Relaxed structures from a DFT study of interstitial C near the interface of SiO2 on the polar faces of 4H-SiC

They can include metastable forms and reference structures, such as a clean host or a free molecule. Learned potentials proposed many of the starting structures, and made any amorphous part.

A periodic cell (C92H8O63Si120, charge +2), relaxed in r2SCAN:
283
Lattice="11.0972 0 0 -0.4268 11.089 0 -0.8096 0.6209 25.9901" pbc="T T T"
C 4.065 4.633 0.503
C 4.932 1.635 0.637
C 3.181 7.625 0.63
C 7.966 1.035 0.723
C 1.888 2.379 0.75
C 0.975 5.301 0.722
C 6.161 6.858 0.694
C 8.272 9.028 0.676
C 2.322 10.554 0.745
C 10.854 0.107 0.756
C 10.015 3.053 0.779
C 7.037 3.886 0.769
C 9.18 6.062 0.823
C 0.184 8.284 0.793
C 5.311 9.814 0.77
Si 3.626 2.895 1.228
Si 2.757 5.852 1.164
Si 6.6 2.171 1.332
Si 5.744 5.126 1.288
Si 7.854 7.321 1.343
Si 4.886 8.083 1.328
Si 1.898 8.814 1.334
Si 7.037 10.318 1.262
Si 4.037 11.039 1.348
Si 1.464 0.656 1.367
Si 0.609 3.576 1.374
Si 8.738 4.313 1.392
Si -0.224 6.582 1.43
Si 9.983 9.495 1.362
Si 9.636 1.361 1.485
C 2.754 5.837 3.12
C 1.472 0.661 3.25
C 6.599 2.143 3.223
C 3.623 2.892 3.156
C 5.733 5.105 3.189
C 7.878 7.315 3.228
C 4.883 8.067 3.212
C 1.907 8.799 3.224
C 10.001 9.514 3.248
C 7.038 10.305 3.183
C 4.038 11.029 3.23
C 9.605 1.381 3.321
C 0.622 3.603 3.255
C 8.738 4.348 3.262
C -0.219 6.565 3.284
Si 6.174 0.422 3.847
Si 3.188 1.171 3.843
Si 5.314 3.379 3.829
Si 2.344 4.119 3.81
Si 7.442 5.588 3.844
Si 4.452 6.334 3.812
Si 1.5 7.066 3.841
Si 6.595 8.565 3.827
Si 0.214 1.888 3.907
Si 8.301 2.624 3.88
Si 10.449 4.837 3.883
Si 9.584 7.798 3.877
Si 3.609 9.3 3.852
Si 0.621 10.019 3.866
Si 8.73 10.744 3.885
C 6.173 0.407 5.746
C 5.317 3.37 5.736
C 2.347 4.116 5.728
C 7.446 5.586 5.74
C 4.458 6.333 5.722
C 1.497 7.065 5.742
C 6.593 8.556 5.731
C 3.188 1.163 5.752
C 0.205 1.887 5.788
C 8.3 2.621 5.765
C 10.447 4.841 5.766
C 9.588 7.798 5.765
C 3.61 9.294 5.753
C 0.625 10.021 5.767
C 8.728 10.745 5.772
Si 5.733 5.101 6.346
Si 1.485 0.659 6.39
Si 9.583 1.385 6.373
Si 6.589 2.127 6.364
Si 3.616 2.883 6.372
Si 0.644 3.619 6.369
Si 8.732 4.351 6.36
Si 2.767 5.834 6.369
Si -0.212 6.57 6.36
Si 7.869 7.317 6.35
Si 4.887 8.057 6.357
Si 1.91 8.789 6.377
Si 10.015 9.523 6.384
Si 7.018 10.268 6.38
Si 4.04 11.016 6.375
C 8.736 4.346 8.248
C 5.731 5.1 8.239
C -0.208 6.574 8.247
C 7.867 7.319 8.234
C 1.483 0.66 8.291
C 9.582 1.38 8.255
C 6.586 2.116 8.256
C 3.618 2.875 8.281
C 0.648 3.617 8.257
C 2.763 5.831 8.277
C 4.889 8.052 8.262
C 1.909 8.788 8.28
C 10.017 9.527 8.278
C 7.018 10.267 8.283
C 4.038 11.009 8.283
Si 10.043 3.095 8.84
Si 6.997 3.849 8.826
Si 9.168 6.101 8.816
Si 7.878 0.906 8.898
Si 4.886 1.64 8.922
Si 1.915 2.391 8.913
Si 4.039 4.598 8.904
Si 1.057 5.335 8.897
Si 6.167 6.818 8.874
Si 3.191 7.555 8.904
Si 0.2 8.294 8.895
Si 8.304 9.033 8.883
Si 5.31 9.771 8.905
Si 2.336 10.512 8.907
Si -0.659 11.256 8.896
C 10.054 3.081 10.715
C 6.99 3.838 10.687
C 9.171 6.103 10.673
C 7.881 0.904 10.823
C 1.913 2.397 10.833
C 4.043 4.598 10.824
C 1.054 5.329 10.817
C 6.17 6.813 10.785
C 3.192 7.555 10.822
C 0.192 8.29 10.807
C 8.305 9.026 10.787
C 5.31 9.766 10.825
C 2.331 10.513 10.81
C -0.664 11.264 10.804
C 4.885 1.637 10.864
Si 8.737 4.341 11.097
Si 1.478 0.665 11.407
Si 9.587 1.411 11.432
Si 6.609 2.154 11.427
Si 0.608 3.608 11.446
Si 5.775 5.077 11.384
Si 2.764 5.83 11.439
Si -0.25 6.547 11.387
Si 7.889 7.279 11.365
Si 4.902 8.038 11.448
Si 1.9 8.788 11.417
Si 10.008 9.541 11.391
Si 7.028 10.251 11.402
Si 3.608 2.89 11.484
Si 4.027 10.987 11.467
C 8.746 4.324 12.828
C 1.48 0.665 13.275
C 5.819 5.06 13.29
C -0.272 6.521 13.303
C 7.914 7.246 13.272
C 1.88 8.784 13.305
C 10.001 9.565 13.31
C 7.027 10.229 13.304
C 6.627 2.159 13.37
C 0.565 3.61 13.422
C 2.777 5.841 13.356
C 4.919 8.022 13.416
C 4.032 10.969 13.418
C 9.577 1.438 13.468
C 3.593 2.909 13.469
Si 7.644 5.422 13.796
Si 9.605 7.797 13.812
Si 6.194 0.401 13.899
Si 8.354 2.876 13.883
Si 10.199 4.782 13.856
Si 4.535 6.263 13.912
Si 1.429 7.059 13.906
Si 6.666 8.469 13.936
Si 0.628 10.037 13.894
Si 8.693 10.776 13.885
Si 3.168 1.14 13.961
Si 0.232 1.86 14.005
Si 5.359 3.382 13.957
Si 2.252 4.176 14.021
Si 3.565 9.202 14.025
C 8.719 4.4 15.158
H 1.295 7.112 15.367
O 9.594 7.965 15.45
O 0.656 10.2 15.546
O 5.907 11.444 15.529
O 2.954 1.053 15.595
O 5.553 3.565 15.628
O 4.698 6.066 15.573
O 7.006 8.431 15.597
O 3.342 8.928 15.642
O 0.426 1.641 15.675
O 2.023 4.473 15.667
O 8.422 10.542 15.754
Si 1.546 0.528 16.221
H 8.702 4.439 16.246
Si 8.479 8.844 16.178
Si 5.213 4.866 16.499
Si 7.033 11.279 16.628
Si 2.344 5.145 17.084
Si 3.188 8.268 17.114
O 7.869 1.626 17.198
H -0.47 1.914 17.178
O 2.686 6.7 17.155
O 3.844 4.29 17.425
O 4.701 0.509 17.651
O 6.149 5.334 17.709
O 4.686 8.29 17.714
O 8.925 8.833 17.698
O 6.64 10.212 17.75
O 1.262 11.465 17.814
O 10.31 1.762 18.083
O 2.133 9.034 18.067
O 1.389 4.733 18.306
Si 8.807 2.177 18.435
C 4.808 1.379 18.468
O 8.641 3.785 18.61
Si 5.817 9.047 18.555
Si 4.156 3.119 18.703
O 9.068 6.421 18.754
Si 1.56 10.296 18.919
O 6.912 7.94 18.998
Si 8.537 7.93 18.982
O 2.713 2.767 19.265
Si 5.818 5.397 19.348
Si 8.665 5.085 19.584
Si 1.627 3.89 19.696
O 5.105 3.957 19.658
H 4.88 6.45 19.708
O 0.183 10.021 19.708
O 5.156 1.16 19.759
O 8.278 1.424 19.753
O 5.155 9.631 19.888
O 2.682 10.676 20.042
O 0.313 3.17 20.226
O 7.184 5.368 20.172
O 9.14 8.614 20.286
Si 4.234 10.808 20.467
O 9.636 4.928 20.845
O 2.303 4.775 20.873
Si -0.924 9.727 20.858
Si 8.71 1.173 21.298
O 9.319 11.02 21.31
Si -0.626 3.689 21.459
O 9.478 2.497 21.814
O 0.991 6.761 21.794
O 4.556 10.94 22.018
O -0.211 9.092 22.149
O 7.369 0.976 22.176
Si 1.601 5.331 22.243
O 0.383 4.276 22.59
Si 0.164 7.69 22.832
Si 5.645 11.598 23.045
O 9.927 6.851 23.237
O 2.541 5.574 23.519
O 5.244 1.603 23.854
O 8.852 4.455 24.077
O 1.131 7.928 24.103
O 4.053 3.704 24.194
O 6.129 10.607 24.2
O 2.627 1.569 24.347
O 9.807 2.046 24.328
O 5.09 5.978 24.309
O 3.943 8.172 24.259
O 6.685 8.235 24.268
O 2.408 10.113 24.319
O 8.685 10.41 24.309
O 0.002 11.217 24.327
Si 9.575 5.884 24.484
Si 3.682 5.185 24.618
Si 4.062 2.215 24.75
Si 5.33 7.504 24.819
Si 2.459 8.564 24.781
Si 7.303 9.675 24.807
Si 1.505 11.307 24.893
Si 9.641 11.628 24.887
Si 8.816 3.124 25.044
O 7.474 2.119 25.309
O -0.1 5.674 25.28
O 8.513 6.736 25.364
H 0.998 3.01 25.644
H 6.267 4.501 25.664
H -0.644 8.856 25.688
H 4.47 10.443 25.666

A periodic cell (C92H8O63Si120, charge +1, net moment 1 μB), relaxed in r2SCAN:
283
Lattice="11.0972 0 0 -0.4268 11.089 0 -0.8096 0.6209 25.9901" pbc="T T T"
C 4.069 4.635 0.496
C 4.942 1.631 0.635
C 3.177 7.622 0.635
C 7.96 1.034 0.745
C 1.891 2.378 0.749
C 0.972 5.292 0.728
C 6.166 6.864 0.7
C 8.293 9.017 0.725
C 2.325 10.556 0.747
C 10.857 0.105 0.763
C 10.014 3.042 0.781
C 7.035 3.887 0.778
C 9.183 6.058 0.818
C 0.189 8.285 0.802
C 5.307 9.81 0.778
Si 3.631 2.897 1.222
Si 2.756 5.848 1.166
Si 5.743 5.13 1.293
Si 4.882 8.083 1.335
Si 1.9 8.816 1.342
Si 7.037 10.316 1.27
Si 1.467 0.659 1.372
Si 6.599 2.173 1.352
Si 0.607 3.571 1.381
Si 8.738 4.311 1.394
Si -0.223 6.581 1.431
Si 7.859 7.314 1.362
Si 9.994 9.495 1.388
Si 4.039 11.04 1.355
Si 9.636 1.358 1.496
C 2.75 5.845 3.119
C 6.592 2.155 3.235
C 3.621 2.901 3.152
C 5.728 5.116 3.192
C 7.875 7.32 3.239
C 4.879 8.075 3.216
C 1.906 8.809 3.228
C 7.033 10.313 3.189
C 4.035 11.039 3.234
C 1.47 0.671 3.253
C 9.602 1.389 3.329
C 0.618 3.609 3.258
C 8.735 4.357 3.263
C -0.223 6.574 3.284
C 10.003 9.524 3.263
Si 3.186 1.183 3.848
Si 5.308 3.392 3.837
Si 2.34 4.129 3.813
Si 4.447 6.345 3.819
Si 1.496 7.076 3.845
Si 6.591 8.575 3.836
Si 6.17 0.432 3.856
Si 0.21 1.898 3.915
Si 8.297 2.635 3.887
Si 10.444 4.847 3.887
Si 7.437 5.597 3.854
Si 9.582 7.807 3.888
Si 3.607 9.312 3.86
Si 0.621 10.031 3.878
Si 8.725 10.753 3.896
C 6.166 0.427 5.75
C 5.309 3.392 5.738
C 2.34 4.136 5.727
C 7.437 5.606 5.744
C 4.45 6.354 5.724
C 1.489 7.084 5.742
C 6.586 8.575 5.735
C 3.181 1.184 5.753
C 0.197 1.907 5.79
C 8.293 2.642 5.767
C 10.439 4.86 5.766
C 9.58 7.817 5.769
C 3.604 9.315 5.756
C 0.619 10.04 5.772
C 8.72 10.764 5.777
Si 1.478 0.68 6.396
Si 9.574 1.406 6.38
Si 6.58 2.15 6.37
Si 3.609 2.905 6.378
Si 0.636 3.64 6.372
Si 8.723 4.373 6.367
Si 5.725 5.123 6.356
Si 2.759 5.856 6.374
Si -0.221 6.59 6.366
Si 7.86 7.338 6.36
Si 4.88 8.079 6.367
Si 1.904 8.809 6.384
Si 10.006 9.542 6.394
Si 7.01 10.288 6.391
Si 4.033 11.038 6.384
C 8.722 4.378 8.246
C 5.719 5.132 8.242
C -0.22 6.603 8.244
C 7.854 7.352 8.238
C 1.473 0.689 8.287
C 9.568 1.41 8.254
C 6.573 2.147 8.255
C 3.607 2.906 8.279
C 0.637 3.649 8.252
C 2.754 5.863 8.274
C 4.879 8.083 8.267
C 1.9 8.816 8.278
C 10.003 9.554 8.28
C 7.006 10.297 8.284
C 4.028 11.039 8.284
Si 10.029 3.129 8.84
Si 6.983 3.878 8.833
Si 9.155 6.136 8.823
Si 7.862 0.936 8.905
Si 4.874 1.672 8.93
Si 1.902 2.422 8.911
Si 4.026 4.631 8.911
Si 1.047 5.371 8.899
Si 6.156 6.851 8.888
Si 3.181 7.587 8.914
Si 0.19 8.323 8.898
Si 8.288 9.066 8.9
Si 5.301 9.804 8.92
Si 2.325 10.542 8.908
Si -0.672 11.286 8.898
C 10.036 3.124 10.703
C 6.971 3.874 10.688
C 9.152 6.148 10.675
C 7.858 0.945 10.816
C 1.895 2.438 10.818
C 4.027 4.639 10.822
C 1.045 5.38 10.808
C 6.155 6.855 10.792
C 3.183 7.598 10.828
C 0.183 8.326 10.795
C 8.283 9.071 10.801
C 5.299 9.81 10.835
C 2.317 10.55 10.8
C -0.681 11.301 10.793
C 4.866 1.677 10.864
Si 8.718 4.383 11.097
Si 1.462 0.703 11.389
Si 9.562 1.451 11.426
Si 6.591 2.189 11.444
Si 0.594 3.663 11.426
Si 5.759 5.118 11.393
Si -0.267 6.59 11.391
Si 7.871 7.325 11.391
Si 1.885 8.829 11.42
Si 9.999 9.572 11.393
Si 7.01 10.306 11.444
Si 3.586 2.931 11.483
Si 2.756 5.875 11.453
Si 4.892 8.086 11.47
Si 4.009 11.028 11.474
C 8.719 4.374 12.822
C 1.458 0.716 13.253
C 5.801 5.107 13.281
C -0.296 6.567 13.297
C 7.889 7.3 13.296
C 1.862 8.836 13.309
C 9.996 9.592 13.273
C 7.011 10.309 13.348
C 9.548 1.482 13.392
C 6.601 2.204 13.386
C 3.563 2.958 13.447
C 0.553 3.684 13.367
C 2.776 5.897 13.369
C 4.908 8.087 13.429
C 4.002 11.018 13.411
Si 10.178 4.828 13.843
Si 7.622 5.466 13.806
Si 9.586 7.843 13.848
Si 3.149 1.198 13.939
Si 0.177 1.946 13.884
Si 8.336 2.913 13.873
Si 4.55 6.327 13.943
Si 1.406 7.105 13.899
Si 0.593 10.084 13.874
Si 8.717 10.813 13.938
Si 6.156 0.459 13.968
Si 5.325 3.437 13.958
Si 2.231 4.234 14.032
Si 6.656 8.555 13.979
Si 3.544 9.256 14.033
C 8.709 4.43 15.149
H 1.241 7.183 15.346
O 0.314 1.802 15.533
O 9.554 7.979 15.484
O 0.607 10.312 15.545
O 6.039 0.451 15.591
O 2.902 1.129 15.598
O 5.441 3.615 15.601
O 4.814 6.188 15.581
O 7.001 8.591 15.619
O 8.743 10.557 15.606
O 1.996 4.523 15.661
O 3.311 9.01 15.668
Si 1.401 0.724 16.046
H 8.701 4.46 16.235
Si 8.499 9.017 16.154
Si 5.177 4.911 16.533
H 9.784 0.723 17.067
Si 2.385 5.192 17.092
O 2.398 6.821 17.114
Si 3.076 8.291 17.102
Si 6.249 0.697 17.152
O 7.475 1.741 17.332
O 3.867 4.655 17.443
O 6.308 5.139 17.665
O 8.805 8.929 17.728
O 4.908 1.328 17.829
O 4.502 8.21 17.829
O 6.172 10.343 17.821
C 1.384 1.028 17.908
O 9.984 1.232 17.871
O 2.11 9.239 18.059
O 1.483 4.647 18.324
Si 8.661 2.057 18.384
O 8.954 3.653 18.483
Si 5.65 9.021 18.606
O 9.021 6.402 18.655
O 1.681 0.478 18.942
O 6.792 7.924 18.911
Si 8.408 7.887 18.909
Si 4.555 2.12 19.204
O 3.053 2.708 19.205
Si 5.966 4.872 19.266
Si 8.827 4.979 19.434
Si 1.57 9.897 19.404
O 5.592 3.305 19.472
Si 1.928 3.779 19.631
O 8.176 1.456 19.805
H 4.933 5.758 19.79
O 0.079 9.566 19.807
O 5.066 9.548 20.004
O 7.349 5.061 20.081
O 0.62 2.982 20.172
O 8.921 8.46 20.327
O 4.653 1.015 20.372
O 9.9 4.824 20.622
O 2.604 10.053 20.612
Si 4.16 10.565 20.837
O 2.47 4.723 20.852
Si 9.979 9.511 20.929
O 9.257 10.916 21.238
Si 8.723 1.141 21.292
Si -0.422 3.566 21.291
O 9.65 2.405 21.708
O 1.045 6.718 21.776
Si 1.691 5.275 22.176
O -0.386 8.961 22.245
O 7.427 0.949 22.252
O 4.738 10.542 22.325
O 0.493 4.192 22.488
Si 0.165 7.573 22.84
O 9.952 6.688 23.202
Si 5.727 11.538 23.15
O 2.576 5.542 23.495
O 5.226 1.578 23.788
O 8.803 4.42 24.095
O 1.128 7.868 24.104
O 4.112 3.701 24.211
O 2.652 1.562 24.348
O 9.728 2.001 24.312
O 5.112 5.992 24.313
O 3.93 8.164 24.272
O 6.664 8.287 24.271
O 2.365 10.087 24.31
O 8.755 10.331 24.34
O 0.013 11.264 24.318
O 6.251 10.738 24.427
Si 9.559 5.824 24.497
Si 3.707 5.182 24.609
Si 4.093 2.204 24.741
Si 5.329 7.519 24.826
Si 2.439 8.543 24.783
Si 7.357 9.662 24.876
Si 1.511 11.311 24.896
Si 9.645 11.611 24.894
Si 8.778 3.097 25.055
O 7.413 2.15 25.336
O -0.113 5.638 25.294
O 8.519 6.738 25.352
H 0.995 3.012 25.644
H 6.261 4.496 25.674
H -0.646 8.868 25.697
H 4.461 10.437 25.676

A periodic cell (C92H8O63Si120, charge +1, net moment 1 μB), relaxed in r2SCAN:
283
Lattice="11.0972 0 0 -0.4268 11.089 0 -0.8096 0.6209 25.9901" pbc="T T T"
C 4.074 4.63 0.494
C 4.947 1.626 0.633
C 3.183 7.617 0.638
C 7.964 1.03 0.745
C 1.895 2.373 0.747
C 0.976 5.286 0.728
C 6.171 6.859 0.7
C 8.298 9.011 0.726
C 2.33 10.55 0.746
C 10.863 0.099 0.763
C 10.018 3.036 0.78
C 7.039 3.882 0.777
C 9.188 6.052 0.816
C 0.194 8.279 0.802
C 5.313 9.805 0.775
Si 3.636 2.892 1.219
Si 2.761 5.843 1.164
Si 5.748 5.125 1.292
Si 4.888 8.078 1.335
Si 1.905 8.811 1.341
Si 7.042 10.311 1.267
Si 1.472 0.653 1.37
Si 6.603 2.168 1.351
Si 0.612 3.565 1.379
Si 8.742 4.305 1.392
Si -0.218 6.575 1.429
Si 7.864 7.309 1.362
Si 9.999 9.489 1.388
Si 4.045 11.035 1.352
Si 9.641 1.352 1.495
C 3.624 2.896 3.15
C 2.753 5.839 3.118
C 6.595 2.149 3.234
C 5.731 5.11 3.19
C 7.878 7.314 3.238
C 4.883 8.07 3.215
C 1.909 8.803 3.228
C 7.036 10.307 3.187
C 4.039 11.034 3.231
C 1.474 0.665 3.251
C 9.604 1.382 3.327
C 0.621 3.603 3.256
C 8.738 4.351 3.261
C -0.22 6.568 3.282
C 10.007 9.518 3.263
Si 3.189 1.177 3.846
Si 5.31 3.386 3.835
Si 2.343 4.122 3.811
Si 4.45 6.34 3.817
Si 1.498 7.07 3.843
Si 6.594 8.569 3.834
Si 6.173 0.426 3.854
Si 0.213 1.891 3.913
Si 8.3 2.629 3.885
Si 10.447 4.84 3.885
Si 7.439 5.59 3.852
Si 9.585 7.801 3.886
Si 3.61 9.306 3.858
Si 0.624 10.025 3.877
Si 8.727 10.747 3.894
C 6.167 0.421 5.748
C 5.31 3.386 5.736
C 2.341 4.129 5.725
C 7.438 5.599 5.742
C 4.451 6.348 5.722
C 1.491 7.077 5.74
C 6.587 8.569 5.733
C 3.183 1.177 5.751
C 0.199 1.9 5.787
C 8.294 2.635 5.765
C 10.44 4.853 5.763
C 9.581 7.81 5.767
C 3.606 9.308 5.754
C 0.62 10.033 5.771
C 8.72 10.757 5.775
Si 1.48 0.673 6.393
Si 9.575 1.399 6.377
Si 6.581 2.143 6.368
Si 3.61 2.899 6.375
Si 0.637 3.634 6.37
Si 8.723 4.366 6.365
Si 5.725 5.117 6.354
Si 2.76 5.849 6.372
Si -0.22 6.583 6.363
Si 7.86 7.332 6.358
Si 4.881 8.072 6.365
Si 1.905 8.803 6.382
Si 10.007 9.536 6.391
Si 7.01 10.281 6.388
Si 4.034 11.031 6.382
C 9.567 1.403 8.25
C 0.637 3.642 8.249
C 8.721 4.371 8.243
C 5.719 5.125 8.241
C -0.221 6.595 8.241
C 7.853 7.344 8.236
C 1.473 0.682 8.284
C 6.572 2.14 8.253
C 3.607 2.899 8.277
C 2.754 5.855 8.272
C 4.879 8.076 8.265
C 1.901 8.808 8.276
C 10.002 9.546 8.277
C 7.004 10.29 8.282
C 4.027 11.032 8.283
Si 10.028 3.122 8.835
Si 6.982 3.871 8.831
Si 9.154 6.129 8.821
Si 7.861 0.929 8.901
Si 4.873 1.664 8.929
Si 1.902 2.416 8.907
Si 4.026 4.623 8.909
Si 1.047 5.364 8.896
Si 6.155 6.845 8.888
Si 3.182 7.579 8.912
Si 0.19 8.314 8.893
Si 8.286 9.058 8.896
Si 5.299 9.796 8.92
Si 2.325 10.536 8.907
Si -0.673 11.279 8.893
C 10.034 3.118 10.697
C 6.969 3.866 10.685
C 9.149 6.141 10.673
C 7.854 0.937 10.811
C 1.893 2.432 10.814
C 4.026 4.63 10.821
C 1.043 5.372 10.805
C 6.152 6.849 10.793
C 3.183 7.588 10.825
C 0.182 8.317 10.788
C 8.278 9.063 10.795
C 5.294 9.801 10.835
C 2.315 10.543 10.801
C -0.684 11.293 10.786
C 4.864 1.668 10.864
Si 8.716 4.376 11.093
Si 1.458 0.699 11.382
Si 9.558 1.443 11.416
Si 6.589 2.181 11.441
Si 0.591 3.656 11.419
Si 5.757 5.111 11.392
Si -0.27 6.583 11.388
Si 7.869 7.319 11.391
Si 1.886 8.817 11.413
Si 9.995 9.562 11.38
Si 7.005 10.297 11.441
Si 3.586 2.924 11.482
Si 2.754 5.866 11.452
Si 4.888 8.079 11.475
Si 4.006 11.019 11.479
C 8.716 4.367 12.819
C 1.451 0.713 13.25
C 5.799 5.1 13.28
C -0.299 6.56 13.295
C 7.885 7.294 13.297
C 1.864 8.821 13.298
C 9.991 9.58 13.252
C 7.003 10.301 13.341
C 9.541 1.474 13.379
C 6.598 2.196 13.38
C 3.563 2.95 13.448
C 0.548 3.676 13.362
C 2.773 5.886 13.368
C 4.902 8.08 13.441
C 3.996 11.009 13.423
Si 10.175 4.823 13.838
Si 7.619 5.46 13.804
Si 9.583 7.837 13.848
Si 0.589 10.064 13.835
Si 3.144 1.192 13.941
Si 0.162 1.941 13.865
Si 8.331 2.904 13.866
Si 4.546 6.316 13.946
Si 1.403 7.094 13.898
Si 8.712 10.801 13.926
Si 6.156 0.454 13.973
Si 5.328 3.43 13.958
Si 2.229 4.223 14.027
Si 6.655 8.55 13.987
Si 3.534 9.245 14.051
C 8.71 4.419 15.146
H 1.241 7.173 15.345
O 0.276 1.793 15.54
O 9.553 7.98 15.483
O 0.609 10.279 15.494
O 6.053 0.469 15.596
O 2.868 1.132 15.598
O 5.467 3.606 15.599
O 4.806 6.166 15.583
O 7.005 8.589 15.623
O 8.742 10.55 15.572
O 1.978 4.498 15.654
O 3.274 9.002 15.69
Si 1.369 0.689 16.004
H 8.696 4.455 16.233
Si 8.507 9.035 16.151
Si 5.178 4.894 16.538
H 10.313 1.783 16.96
Si 2.385 5.157 17.085
O 2.422 6.782 17.103
Si 3.096 8.252 17.124
Si 6.277 0.722 17.158
O 7.519 1.746 17.335
O 3.86 4.6 17.426
O 6.285 5.151 17.686
O 8.812 8.958 17.726
O 4.945 1.372 17.833
O 4.553 8.185 17.783
O 6.172 10.363 17.827
C 0.719 11.488 17.829
O 10.113 1.551 17.885
O 2.159 9.117 18.185
O 1.477 4.621 18.314
Si 8.673 2.132 18.396
O 8.811 3.744 18.518
Si 5.651 9.033 18.594
O 9.018 6.457 18.701
O 1.467 11.495 18.793
Si 8.415 7.946 18.927
O 6.803 7.963 18.94
Si 4.552 2.133 19.214
O 3.04 2.694 19.224
Si 5.93 4.903 19.289
O 5.576 3.331 19.513
Si 8.769 5.051 19.485
Si 1.618 9.862 19.49
Si 1.922 3.772 19.637
O 8.266 1.414 19.783
H 4.866 5.776 19.772
O 0.105 9.616 19.864
O 5.013 9.54 19.974
O 7.29 5.16 20.13
O 0.602 3.002 20.186
O 8.925 8.535 20.341
O 4.667 1.017 20.375
O 9.869 4.856 20.643
O 2.612 10.065 20.717
O 2.466 4.734 20.844
Si 4.177 10.573 20.855
Si 9.998 9.548 20.973
Si 8.752 1.164 21.305
Si -0.435 3.604 21.299
O 9.306 10.957 21.314
O 9.631 2.454 21.725
O 1.056 6.736 21.778
O 7.44 0.978 22.243
Si 1.699 5.289 22.172
O -0.383 8.965 22.281
O 4.798 10.534 22.323
O 0.491 4.221 22.491
Si 0.171 7.571 22.854
O 9.958 6.681 23.203
Si 5.756 11.551 23.153
O 2.59 5.546 23.489
O 5.233 1.575 23.783
O 8.806 4.414 24.095
O 1.133 7.854 24.12
O 4.115 3.697 24.208
O 2.662 1.554 24.346
O 9.726 1.99 24.311
O 5.121 5.988 24.313
O 3.935 8.158 24.273
O 6.665 8.291 24.27
O 2.368 10.079 24.308
O 8.773 10.315 24.345
O 0.021 11.265 24.316
O 6.281 10.754 24.432
Si 9.562 5.817 24.497
Si 3.715 5.18 24.606
Si 4.1 2.201 24.738
Si 5.335 7.516 24.825
Si 2.445 8.537 24.787
Si 7.368 9.658 24.878
Si 1.518 11.306 24.894
Si 9.652 11.603 24.894
Si 8.781 3.091 25.054
O 7.411 2.152 25.336
O -0.11 5.63 25.295
O 8.522 6.733 25.35
H 0.999 3.006 25.642
H 6.264 4.49 25.674
H -0.642 8.863 25.697
H 4.467 10.432 25.673
